Relaxed structures: Pbam Ru5Si3(100) on Pmn21 Cu2MgSiS4(110)

3 cells of Ru5Si3(100) on 2 of Cu2MgSiS4(110), with [010] along [1-10]; the film is strained by +2.1% and +0.8% in the plane and −1.4% along its normal. The learned potential PET-MAD placed the film on the substrate, for up to three pairs of terminations. DFT then relaxed up to 6 Å on each side of the interface, with the rest of the substrate held and the rest of the film rigid, and the same atoms of each slab alone.

The interface (32 Cu, 16 Mg, 75 Ru, 64 S and 61 Si atoms), relaxed in r2SCAN+rVV10:
248
Lattice="0 9.8552 0 -12.3078 0 0 0 0 44.8" pbc="T T F"
S -8.661 2.237 6.732
S -2.507 2.237 6.732
S -11.475 4.789 7.254
S -5.321 4.789 7.254
Mg -6.445 2.689 7.501
Mg -0.291 2.689 7.501
Cu -9.363 4.131 7.677
Cu -3.209 4.131 7.677
S -8.547 8.83 7.859
S -2.393 8.83 7.859
Si -9.212 0.908 8.313
Si -3.058 0.908 8.313
S -11.37 0.838 8.387
S -5.216 0.838 8.387
Cu -6.469 8.843 8.532
Cu -0.316 8.843 8.532
Si -12.23 5.375 9.148
Si -6.076 5.375 9.148
S -8.223 5.454 9.06
S -2.069 5.454 9.06
S -11.429 7.3 9.565
S -5.275 7.3 9.565
Cu -9.125 7.523 9.605
Cu -2.971 7.523 9.605
S -8.465 1.63 10.233
S -2.311 1.63 10.233
Cu -6.175 1.809 10.249
Cu -0.021 1.809 10.249
Mg -9.173 3.938 10.741
Mg -3.019 3.938 10.741
S -11.639 3.972 10.679
S -5.485 3.972 10.679
Mg -12.264 8.143 11.697
S -8.543 8.082 11.729
Mg -6.111 8.143 11.697
S -2.39 8.082 11.729
Cu -9.239 0.379 12.036
Cu -3.085 0.379 12.036
S -11.506 0.579 12.071
S -5.353 0.579 12.071
Cu -6.162 4.706 12.743
Cu -0.008 4.706 12.743
S -8.43 4.773 12.934
S -2.276 4.773 12.934
Si -9.184 6.746 13.269
Si -3.03 6.746 13.269
S -11.32 6.677 13.35
S -5.167 6.677 13.35
S -8.243 1.295 13.884
S -2.09 1.295 13.884
Si -12.261 1.226 13.965
Si -6.107 1.226 13.965
S -11.506 3.199 14.3
S -5.353 3.199 14.3
Cu -9.239 3.266 14.491
Cu -3.085 3.266 14.491
S -8.43 7.393 15.163
S -2.276 7.393 15.163
Cu -6.162 7.592 15.198
Cu -0.008 7.592 15.198
S -11.623 9.76 15.519
S -5.469 9.76 15.519
Mg -9.171 9.698 15.591
Mg -3.017 9.698 15.591
Mg -12.248 3.992 16.507
Mg -6.094 3.992 16.507
S -8.546 3.93 16.579
S -2.392 3.93 16.579
Cu -9.239 6.097 16.9
Cu -3.085 6.097 16.9
S -11.506 6.297 16.935
S -5.353 6.297 16.935
Cu -6.162 0.568 17.607
Cu -0.008 0.568 17.607
S -8.43 0.636 17.798
S -2.276 0.636 17.798
Si -9.184 2.609 18.133
Si -3.03 2.609 18.133
S -11.32 2.539 18.214
S -5.167 2.539 18.214
S -8.243 7.013 18.748
S -2.09 7.013 18.748
Si -12.261 6.944 18.829
Si -6.107 6.944 18.829
S -11.506 8.917 19.163
S -5.353 8.917 19.163
Cu -9.239 8.984 19.355
Cu -3.085 8.984 19.355
S -8.43 3.255 20.027
S -2.276 3.255 20.027
Cu -6.162 3.455 20.062
Cu -0.008 3.455 20.062
S -11.674 5.644 20.39
S -5.404 5.609 20.387
Mg -9.237 5.551 20.483
Mg -2.912 5.573 20.53
Mg -6.234 9.56 21.349
S -2.327 9.571 21.48
S -5.327 1.979 21.598
S -11.509 2.097 21.56
Mg -12.12 9.444 21.632
S -8.698 9.508 21.604
Cu -9.259 1.921 21.703
Cu -3.04 1.874 21.738
Cu -6.008 6.187 22.549
S -8.269 6.191 22.739
S -2.128 6.402 22.777
Si -9.233 8.048 23.133
S -5.162 8.228 23.098
Si -3.002 8.317 23.088
S -11.286 7.545 23.225
Si -6.099 2.75 23.396
S -8.194 3.038 23.405
S -1.997 3.009 23.449
Si -12.283 2.43 23.515
S -5.146 4.545 24.024
S -11.693 0.54 24.189
Cu -0.147 5.877 24.52
Mg -9.431 1.318 24.666
Cu -2.67 5.422 24.713
Cu -8.386 5.021 24.773
S -11.436 3.895 24.883
S -2.254 9.288 24.856
S -8.404 8.79 25.028
S -5.612 1.418 25.06
Cu -6.039 8.323 25.16
Mg -3.485 2.982 25.415
Cu -11.589 7.805 25.732
Ru -3.651 0.498 26.327
Ru -7.444 0.643 26.345
Ru -1.074 3.434 26.267
Ru -5.819 3.67 26.309
Ru -11.695 0.932 26.457
Ru -9.677 3.491 26.469
Si -9.606 6.227 26.51
Si -1.451 6.355 26.481
Si -5.559 6.506 26.6
Ru -1.461 8.765 27.028
Ru -9.55 8.695 27.084
Ru -11.678 5.341 27.243
Ru -3.551 5.357 27.172
Ru -7.561 5.379 27.289
Si -1.512 1.387 27.491
Si -9.567 1.315 27.562
Si -5.558 1.563 27.584
Ru -5.53 8.884 27.558
Ru -3.486 2.722 28.139
Si -11.689 7.635 28.124
Si -3.46 7.609 28.082
Ru -7.588 2.752 28.246
Si -7.606 7.612 28.189
Ru -11.679 2.79 28.291
Si -1.425 4.077 28.696
Si -5.542 4.074 28.782
Ru -11.677 0.011 28.871
Ru -7.691 0.046 28.915
Ru -3.349 0.018 28.876
Si -9.655 4.049 28.867
Ru -9.666 6.576 28.947
Ru -1.437 6.563 28.869
Ru -5.528 6.543 29.01
Ru -3.471 4.936 29.842
Ru -5.522 1.543 29.892
Ru -9.665 1.611 29.932
Ru -1.41 1.636 29.873
Ru -11.71 4.995 29.891
Ru -7.604 4.957 29.89
Si -5.512 8.942 30.044
Si -9.673 8.959 30.014
Si -1.399 9.012 30.042
Si -7.569 2.712 30.718
Si -3.485 2.713 30.692
Ru -11.72 7.658 30.687
Ru -7.59 7.669 30.697
Ru -3.459 7.654 30.679
Si -11.698 2.747 30.758
Si -9.64 6.313 31.395
Si -5.527 6.334 31.443
Si -1.438 6.283 31.356
Ru -11.69 0.473 31.512
Ru -7.587 0.473 31.512
Ru -3.485 0.473 31.512
Ru -9.638 3.794 31.541
Ru -5.536 3.794 31.541
Ru -1.433 3.794 31.541
Ru -9.638 8.721 32.43
Ru -5.536 8.721 32.43
Ru -1.433 8.721 32.43
Ru -11.69 5.4 32.46
Ru -7.588 5.4 32.46
Ru -3.485 5.4 32.46
Si -9.639 1.378 32.581
Si -5.536 1.378 32.581
Si -1.433 1.378 32.581
Ru -11.69 2.704 33.275
Ru -7.588 2.704 33.275
Ru -3.485 2.704 33.275
Si -11.69 7.632 33.275
Si -7.587 7.632 33.275
Si -3.485 7.632 33.275
Si -9.637 4 33.99
Si -5.535 4 33.99
Si -1.432 4 33.99
Ru -11.688 0.01 34.102
Ru -7.586 0.01 34.102
Ru -3.483 0.01 34.102
Ru -9.638 6.489 34.078
Ru -5.535 6.489 34.078
Ru -1.432 6.489 34.078
Ru -9.636 1.65 35.039
Ru -5.534 1.65 35.039
Ru -1.431 1.65 35.039
Ru -11.688 4.91 35.042
Ru -7.586 4.91 35.042
Ru -3.483 4.91 35.042
Si -9.638 8.935 35.063
Si -5.535 8.935 35.063
Si -1.432 8.935 35.063
Ru -11.69 7.61 35.715
Ru -7.588 7.61 35.715
Ru -3.485 7.61 35.715
Si -11.687 2.632 35.776
Si -7.584 2.632 35.776
Si -3.482 2.632 35.776
Si -9.638 6.31 36.476
Si -5.535 6.31 36.476
Si -1.432 6.31 36.476
Ru -11.686 0.352 36.722
Ru -7.583 0.352 36.722
Ru -3.48 0.352 36.722
Ru -9.636 3.898 36.759
Ru -5.533 3.898 36.759
Ru -1.431 3.898 36.759
Ru -9.638 8.593 37.434
Ru -5.536 8.593 37.434
Ru -1.433 8.593 37.434
Si -9.635 1.417 37.565
Si -5.532 1.417 37.565
Si -1.429 1.417 37.565
Ru -11.691 5.408 37.585
Ru -7.588 5.408 37.585
Ru -3.486 5.408 37.585
Ru -11.689 2.83 38.079
Ru -7.587 2.83 38.079
Ru -3.484 2.83 38.079
Si -11.688 7.736 38.154
Si -7.586 7.736 38.154
Si -3.483 7.736 38.154

The strained slab of Pbam Ru5Si3(100) alone (75 Ru and 45 Si atoms), relaxed in r2SCAN+rVV10:
120
Lattice="0 9.8552 0 -12.3078 0 0 0 0 25.6" pbc="T T F"
Ru -11.664 0.631 6.971
Ru -7.563 0.629 6.971
Ru -3.459 0.628 6.971
Si -9.618 6.583 7.065
Si -5.516 6.585 7.066
Si -1.413 6.583 7.065
Ru -9.62 3.896 7.16
Ru -5.517 3.897 7.16
Ru -1.414 3.897 7.16
Ru -11.671 5.334 7.775
Ru -7.568 5.334 7.775
Ru -3.465 5.334 7.775
Si -9.614 1.578 7.856
Si -5.511 1.579 7.854
Si -1.409 1.578 7.856
Ru -9.621 8.877 7.926
Ru -5.518 8.879 7.929
Ru -1.415 8.878 7.927
Si -11.67 7.588 8.619
Si -7.568 7.588 8.62
Si -3.465 7.588 8.62
Ru -11.667 2.687 8.737
Ru -7.565 2.687 8.737
Ru -3.462 2.686 8.736
Ru -11.671 0.022 9.418
Ru -7.571 0.021 9.418
Ru -3.466 0.021 9.418
Si -9.617 3.975 9.483
Si -5.514 3.974 9.483
Si -1.412 3.974 9.483
Ru -9.618 6.527 9.484
Ru -5.516 6.527 9.484
Ru -1.413 6.527 9.484
Ru -9.619 1.562 10.331
Ru -5.517 1.56 10.33
Ru -1.414 1.561 10.331
Ru -11.669 4.932 10.375
Ru -7.567 4.932 10.375
Ru -3.464 4.932 10.375
Si -9.619 8.893 10.471
Si -5.517 8.893 10.471
Si -1.413 8.893 10.471
Si -11.67 2.701 11.236
Si -7.567 2.7 11.236
Si -3.465 2.7 11.235
Ru -11.67 7.654 11.194
Ru -7.567 7.653 11.194
Ru -3.464 7.653 11.194
Si -9.619 6.313 11.936
Si -5.516 6.313 11.937
Si -1.414 6.313 11.936
Ru -11.67 0.459 12.011
Ru -7.567 0.459 12.011
Ru -3.465 0.459 12.011
Ru -9.618 3.78 12.041
Ru -5.516 3.78 12.041
Ru -1.413 3.78 12.041
Ru -9.618 8.707 12.93
Ru -5.516 8.707 12.93
Ru -1.413 8.707 12.93
Ru -11.67 5.386 12.96
Ru -7.568 5.386 12.96
Ru -3.465 5.386 12.96
Si -9.619 1.364 13.081
Si -5.516 1.364 13.081
Si -1.414 1.364 13.081
Ru -11.67 2.69 13.775
Ru -7.568 2.69 13.775
Ru -3.465 2.69 13.775
Si -11.67 7.618 13.775
Si -7.567 7.618 13.775
Si -3.465 7.618 13.775
Si -9.617 3.986 14.489
Si -5.515 3.986 14.489
Si -1.412 3.986 14.489
Ru -9.618 6.475 14.578
Ru -5.515 6.475 14.578
Ru -1.413 6.475 14.578
Ru -11.669 9.851 14.602
Ru -7.566 9.851 14.602
Ru -3.463 9.851 14.602
Ru -9.617 1.636 15.539
Ru -5.514 1.636 15.539
Ru -1.411 1.636 15.539
Ru -11.669 4.897 15.541
Ru -7.566 4.897 15.541
Ru -3.463 4.897 15.541
Si -9.618 8.921 15.562
Si -5.515 8.921 15.562
Si -1.413 8.921 15.562
Ru -11.671 7.596 16.215
Ru -7.568 7.596 16.215
Ru -3.466 7.596 16.215
Si -11.667 2.619 16.276
Si -7.565 2.619 16.276
Si -3.462 2.619 16.276
Si -9.618 6.296 16.976
Si -5.515 6.296 16.976
Si -1.413 6.296 16.976
Ru -11.666 0.338 17.222
Ru -7.563 0.338 17.222
Ru -3.461 0.338 17.222
Ru -9.616 3.884 17.259
Ru -5.514 3.884 17.259
Ru -1.411 3.884 17.259
Ru -9.618 8.579 17.933
Ru -5.516 8.579 17.933
Ru -1.413 8.579 17.933
Si -9.615 1.403 18.065
Si -5.512 1.403 18.065
Si -1.41 1.403 18.065
Ru -11.671 5.394 18.085
Ru -7.569 5.394 18.085
Ru -3.466 5.394 18.085
Ru -11.669 2.817 18.579
Ru -7.567 2.817 18.579
Ru -3.464 2.817 18.579
Si -11.668 7.722 18.653
Si -7.566 7.722 18.653
Si -3.463 7.722 18.653

The interface (32 Cu, 16 Mg, 75 Ru, 64 S and 61 Si atoms), relaxed in r2SCAN+rVV10:
248
Lattice="0 9.8552 0 -12.3078 0 0 0 0 44.8" pbc="T T F"
S -8.661 2.237 6.773
S -2.507 2.237 6.773
S -11.475 4.789 7.295
S -5.321 4.789 7.295
Mg -6.445 2.689 7.542
Mg -0.291 2.689 7.542
Cu -9.363 4.131 7.718
Cu -3.209 4.131 7.718
S -8.547 8.83 7.9
S -2.393 8.83 7.9
S -11.37 0.838 8.428
S -5.216 0.838 8.428
Si -9.212 0.908 8.354
Si -3.058 0.908 8.354
Cu -6.469 8.843 8.573
Cu -0.316 8.843 8.573
S -8.223 5.454 9.101
S -2.069 5.454 9.101
Si -12.23 5.375 9.188
Si -6.076 5.375 9.188
S -11.429 7.3 9.606
S -5.275 7.3 9.606
Cu -9.125 7.523 9.646
Cu -2.971 7.523 9.646
S -8.465 1.63 10.274
S -2.311 1.63 10.274
Cu -6.175 1.809 10.29
Cu -0.021 1.809 10.29
S -11.639 3.972 10.72
S -5.485 3.972 10.72
Mg -9.173 3.938 10.782
Mg -3.019 3.938 10.782
Mg -12.264 8.143 11.738
Mg -6.111 8.143 11.738
S -8.543 8.082 11.77
S -2.39 8.082 11.77
Cu -9.239 0.379 12.077
Cu -3.085 0.379 12.077
S -11.506 0.579 12.112
S -5.353 0.579 12.112
Cu -6.162 4.706 12.784
Cu -0.008 4.706 12.784
S -8.43 4.773 12.976
S -2.276 4.773 12.976
Si -9.184 6.746 13.31
Si -3.03 6.746 13.31
S -11.32 6.677 13.391
S -5.167 6.677 13.391
S -8.243 1.295 13.925
S -2.09 1.295 13.925
Si -12.261 1.226 14.006
Si -6.107 1.226 14.006
S -11.506 3.199 14.341
S -5.353 3.199 14.341
Cu -9.239 3.266 14.532
Cu -3.085 3.266 14.532
S -8.43 7.393 15.204
S -2.276 7.393 15.204
Cu -6.162 7.592 15.239
Cu -0.008 7.592 15.239
Mg -9.171 9.698 15.632
Mg -3.017 9.698 15.632
S -11.623 9.76 15.56
S -5.469 9.76 15.56
Mg -12.248 3.992 16.548
Mg -6.094 3.992 16.548
S -8.546 3.93 16.62
S -2.392 3.93 16.62
Cu -9.239 6.097 16.941
Cu -3.085 6.097 16.941
S -11.506 6.297 16.976
S -5.353 6.297 16.976
Cu -6.162 0.568 17.648
Cu -0.008 0.568 17.648
S -8.43 0.636 17.839
S -2.276 0.636 17.839
Si -9.184 2.609 18.174
Si -3.03 2.609 18.174
S -11.32 2.539 18.255
S -5.167 2.539 18.255
S -8.243 7.013 18.789
S -2.09 7.013 18.789
Si -12.261 6.944 18.87
Si -6.107 6.944 18.87
S -11.506 8.917 19.204
S -5.353 8.917 19.204
Cu -9.239 8.984 19.396
Cu -3.085 8.984 19.396
S -8.43 3.255 20.068
S -2.276 3.255 20.068
Cu -6.162 3.455 20.103
Cu -0.008 3.455 20.103
Mg -3.107 5.484 20.318
S -11.567 5.619 20.409
S -5.521 5.614 20.432
Mg -9.118 5.593 20.572
S -8.545 9.744 21.415
S -2.332 9.725 21.444
Mg -12.167 9.806 21.426
Mg -6.069 9.85 21.478
Cu -3.252 1.964 21.769
Cu -9.239 2.04 21.884
S -11.498 2.291 21.877
S -5.47 2.324 21.999
S -2.184 6.158 22.392
Cu -6.153 6.354 22.491
Cu -12.201 6.213 22.566
Si -2.932 8.072 22.662
S -8.377 6.497 22.793
S -5.022 8.229 23.03
S -11.21 8.277 23.093
Si -9.066 8.505 23.091
S -2.201 3.111 23.453
Si -0.105 3.032 23.704
S -8.332 3.196 23.668
Si -6.217 3.023 23.978
S -11.359 4.85 24.246
S -5.341 5.023 24.285
S -2.007 8.322 24.599
S -8.044 9.62 24.608
Cu -8.813 5.259 24.709
S -4.731 1.08 24.902
S -12.064 1.18 24.928
Mg -2.324 1.163 25.033
Mg -9.699 1.567 24.984
Cu -12.097 8.296 25.199
Cu -4.801 8.266 25.32
Cu -2.749 4.082 25.383
Ru -5.145 3.183 26.024
Ru -0.307 3.467 26.108
Ru -7.931 3.178 26.175
Ru -6.462 5.975 26.2
Ru -10.621 6.231 26.324
Ru -2.406 6.553 26.308
Si -6.644 8.321 26.693
Si -10.423 8.561 26.739
Si -2.476 8.867 26.81
Ru -8.611 0.347 27.042
Ru -4.375 0.543 27.119
Ru -0.464 0.542 27.146
Si -8.581 5.189 27.168
Si -4.406 5.26 27.232
Si -0.396 5.487 27.218
Si -6.548 1.794 27.675
Ru -8.533 7.513 27.834
Ru -4.474 7.633 27.802
Ru -0.329 7.753 27.819
Si -10.572 1.663 27.855
Si -2.407 1.749 27.91
Ru -2.361 4.279 27.913
Ru -10.603 4.112 27.955
Ru -6.493 4.257 28.195
Ru -8.538 2.661 28.794
Ru -4.437 2.714 28.796
Ru -0.374 2.706 28.799
Ru -6.483 9.292 28.823
Si -10.631 6.664 28.919
Si -2.378 6.694 28.913
Ru -10.585 9.245 28.934
Si -6.466 6.708 28.994
Ru -2.413 9.235 29.036
Ru -0.335 5.399 29.639
Si -8.525 0.493 29.698
Si -4.464 0.527 29.746
Si -0.34 0.505 29.722
Ru -8.601 5.367 29.672
Ru -4.383 5.42 29.674
Si -10.597 4.117 30.402
Si -2.39 4.123 30.405
Ru -8.51 8.091 30.444
Ru -10.592 1.62 30.505
Ru -6.498 1.62 30.513
Ru -2.393 1.624 30.537
Si -6.492 4.147 30.55
Ru -4.504 8.099 30.457
Ru -0.317 8.101 30.467
Ru -8.545 3.181 31.419
Ru -4.442 3.181 31.419
Ru -0.339 3.181 31.419
Ru -10.598 6.503 31.356
Ru -6.501 6.487 31.384
Ru -2.378 6.519 31.357
Si -10.597 9.015 31.542
Si -6.494 9.015 31.542
Si -2.391 9.015 31.542
Ru -8.545 0.485 32.236
Ru -4.442 0.485 32.236
Ru -0.34 0.485 32.236
Si -8.544 5.413 32.234
Si -4.442 5.413 32.234
Si -0.339 5.413 32.234
Si -10.597 1.811 32.928
Si -6.494 1.811 32.928
Si -2.391 1.811 32.928
Ru -8.544 7.644 33.05
Ru -4.442 7.644 33.05
Ru -0.339 7.644 33.05
Ru -10.596 4.323 33.08
Ru -6.493 4.323 33.08
Ru -2.39 4.323 33.08
Ru -10.597 9.183 33.924
Ru -6.495 9.183 33.924
Ru -2.392 9.183 33.924
Ru -8.544 2.738 34.005
Ru -4.442 2.738 34.005
Ru -0.339 2.738 34.005
Si -10.595 6.678 33.972
Si -6.492 6.678 33.972
Si -2.389 6.678 33.972
Si -8.545 0.492 34.746
Si -4.442 0.492 34.746
Si -0.34 0.492 34.746
Ru -8.545 5.404 34.807
Ru -4.442 5.404 34.807
Ru -0.339 5.404 34.807
Ru -10.595 1.587 35.495
Ru -6.493 1.587 35.495
Ru -2.39 1.587 35.495
Si -10.595 4.079 35.544
Si -6.492 4.079 35.544
Si -2.389 4.079 35.544
Ru -8.547 8.196 35.628
Ru -4.445 8.196 35.628
Ru -0.342 8.196 35.628
Ru -10.597 6.732 36.351
Ru -6.495 6.732 36.351
Ru -2.392 6.732 36.351
Ru -8.545 3.103 36.64
Ru -4.442 3.103 36.64
Ru -0.34 3.103 36.64
Ru -8.542 0.506 37.225
Ru -4.44 0.506 37.225
Ru -0.337 0.506 37.225
Si -8.548 5.506 37.217
Si -4.445 5.506 37.217
Si -0.342 5.506 37.217
Si -10.59 8.934 37.29
Si -6.487 8.934 37.29
Si -2.385 8.934 37.29
Si -10.595 2.132 37.768
Si -6.492 2.132 37.768
Si -2.389 2.132 37.768
Ru -10.598 4.557 37.964
Ru -6.495 4.557 37.964
Ru -2.393 4.557 37.964
Ru -8.535 7.675 38.107
Ru -4.433 7.675 38.107
Ru -0.33 7.675 38.107

The strained slab of Pbam Ru5Si3(100) alone (75 Ru and 45 Si atoms), relaxed in r2SCAN+rVV10:
120
Lattice="0 9.8552 0 -12.3078 0 0 0 0 25.6" pbc="T T F"
Ru -7.598 2.926 6.914
Ru -0.261 3.22 6.938
Ru -2.424 6.434 6.872
Ru -4.97 3.111 6.992
Ru -6.556 6.188 6.999
Ru -10.568 6.264 7.066
Si -6.566 8.583 7.213
Si -10.58 8.698 7.235
Si -2.411 8.748 7.295
Si -0.397 5.428 7.636
Si -8.542 5.151 7.743
Si -4.457 5.357 7.676
Ru -8.591 0.52 7.756
Ru -4.228 0.52 7.796
Ru -0.498 0.464 7.789
Si -2.353 2.064 7.765
Si -10.756 1.721 8.199
Ru -4.492 7.725 8.34
Si -6.354 1.635 8.409
Ru -8.566 7.705 8.352
Ru -0.336 7.731 8.354
Ru -2.422 4.303 8.465
Ru -10.671 4.113 8.643
Ru -6.481 4.224 8.84
Ru -8.629 2.805 9.277
Ru -0.483 2.721 9.4
Ru -4.342 2.765 9.417
Si -6.511 6.696 9.424
Si -2.404 6.658 9.368
Si -10.622 6.78 9.473
Ru -10.63 9.315 9.482
Ru -6.515 9.289 9.46
Ru -2.419 9.074 9.629
Si -0.4 0.54 10.237
Si -8.585 0.609 10.231
Si -4.427 0.559 10.24
Ru -0.366 5.439 10.169
Ru -8.606 5.482 10.21
Ru -4.415 5.477 10.202
Si -2.41 4.102 10.893
Ru -10.642 1.703 11.038
Ru -6.518 1.69 11.004
Ru -4.547 8.142 10.995
Ru -0.283 8.137 11
Ru -8.575 8.181 10.985
Ru -2.412 1.587 11.135
Si -10.616 4.212 11.05
Si -6.525 4.236 11.164
Ru -10.617 6.548 11.914
Ru -6.536 6.57 11.908
Ru -2.401 6.594 11.857
Ru -8.572 3.244 11.967
Ru -4.469 3.244 11.967
Ru -0.366 3.244 11.967
Si -10.624 9.077 12.09
Si -6.521 9.077 12.09
Si -2.418 9.077 12.09
Ru -8.572 0.548 12.783
Ru -4.469 0.548 12.783
Ru -0.367 0.548 12.783
Si -8.572 5.475 12.782
Si -4.469 5.475 12.782
Si -0.366 5.475 12.782
Si -10.623 1.873 13.476
Si -6.521 1.873 13.476
Si -2.418 1.873 13.476
Ru -10.623 4.385 13.627
Ru -6.52 4.385 13.627
Ru -2.417 4.385 13.627
Ru -8.572 7.707 13.598
Ru -4.469 7.707 13.598
Ru -0.366 7.707 13.598
Si -10.622 6.74 14.52
Si -6.519 6.74 14.52
Si -2.417 6.74 14.52
Ru -10.624 9.245 14.471
Ru -6.522 9.245 14.471
Ru -2.419 9.245 14.471
Ru -8.571 2.8 14.553
Ru -4.469 2.8 14.553
Ru -0.366 2.8 14.553
Si -8.572 0.554 15.294
Si -4.47 0.554 15.294
Si -0.367 0.554 15.294
Ru -8.572 5.467 15.355
Ru -4.469 5.467 15.355
Ru -0.366 5.467 15.355
Ru -10.622 1.649 16.043
Ru -6.52 1.649 16.043
Ru -2.417 1.649 16.043
Si -10.622 4.141 16.091
Si -6.519 4.141 16.091
Si -2.417 4.141 16.091
Ru -8.574 8.258 16.175
Ru -4.472 8.258 16.175
Ru -0.369 8.258 16.175
Ru -10.624 6.794 16.898
Ru -6.521 6.794 16.898
Ru -2.419 6.794 16.898
Ru -8.572 3.165 17.188
Ru -4.469 3.165 17.188
Ru -0.367 3.165 17.188
Ru -8.569 0.569 17.772
Ru -4.467 0.569 17.772
Ru -0.364 0.569 17.772
Si -8.575 5.569 17.764
Si -4.472 5.569 17.764
Si -0.369 5.569 17.764
Si -10.617 8.996 17.838
Si -6.514 8.996 17.838
Si -2.412 8.996 17.838
Si -10.622 2.194 18.316
Si -6.519 2.194 18.316
Si -2.416 2.194 18.316
Ru -10.625 4.619 18.512
Ru -6.522 4.619 18.512
Ru -2.42 4.619 18.512
Ru -8.562 7.737 18.655
Ru -4.46 7.737 18.655
Ru -0.357 7.737 18.655
